Relaxed structures: P-3m1 SnSe2(0001) on R3m MoS2(0001)

3 cells of SnSe2(0001) on 4 of MoS2(0001), with [01-10] along [1-210]; the film is strained by −4.3% and −4.3% in the plane and +4.2% along its normal. The learned potential PET-MAD placed the film on the substrate, for up to three pairs of terminations. DFT then relaxed up to 6 Å on each side of the interface, with the rest of the substrate held and the rest of the film rigid, and the same atoms of each slab alone.

The strained slab of P-3m1 SnSe2(0001) alone (24 Se and 12 Sn atoms), relaxed in r2SCAN+rVV10:
36
Lattice="6.3551 0 0 -3.1776 5.5037 0 0 0 35.84" pbc="T T F"
Se 1.093 1.634 6.614
Se 4.271 3.467 6.615
Se 1.093 5.302 6.615
Sn 5.331 1.632 8.236
Sn 2.153 3.467 8.236
Sn -1.025 5.302 8.236
Se 3.212 1.633 9.866
Se 0.034 3.468 9.865
Se 3.211 5.302 9.866
Se 1.09 1.639 13.046
Se 4.268 3.473 13.046
Se 1.09 5.308 13.046
Sn 5.327 1.641 14.678
Sn 2.15 3.475 14.678
Sn -1.028 5.31 14.678
Se 3.208 1.638 16.308
Se 0.031 3.472 16.308
Se 3.208 5.307 16.308
Se 1.09 1.639 19.529
Se 4.268 3.473 19.529
Se 1.09 5.308 19.529
Sn 5.327 1.641 21.16
Sn 2.15 3.475 21.16
Sn -1.028 5.31 21.16
Se 3.208 1.638 22.79
Se 0.031 3.472 22.79
Se 3.208 5.307 22.79
Se 1.091 1.64 25.974
Se 4.268 3.475 25.974
Se 1.091 5.309 25.974
Sn 5.33 1.643 27.603
Sn 2.152 3.478 27.603
Sn -1.025 5.312 27.603
Se 3.21 1.643 29.226
Se 0.033 3.477 29.226
Se 3.21 5.312 29.226
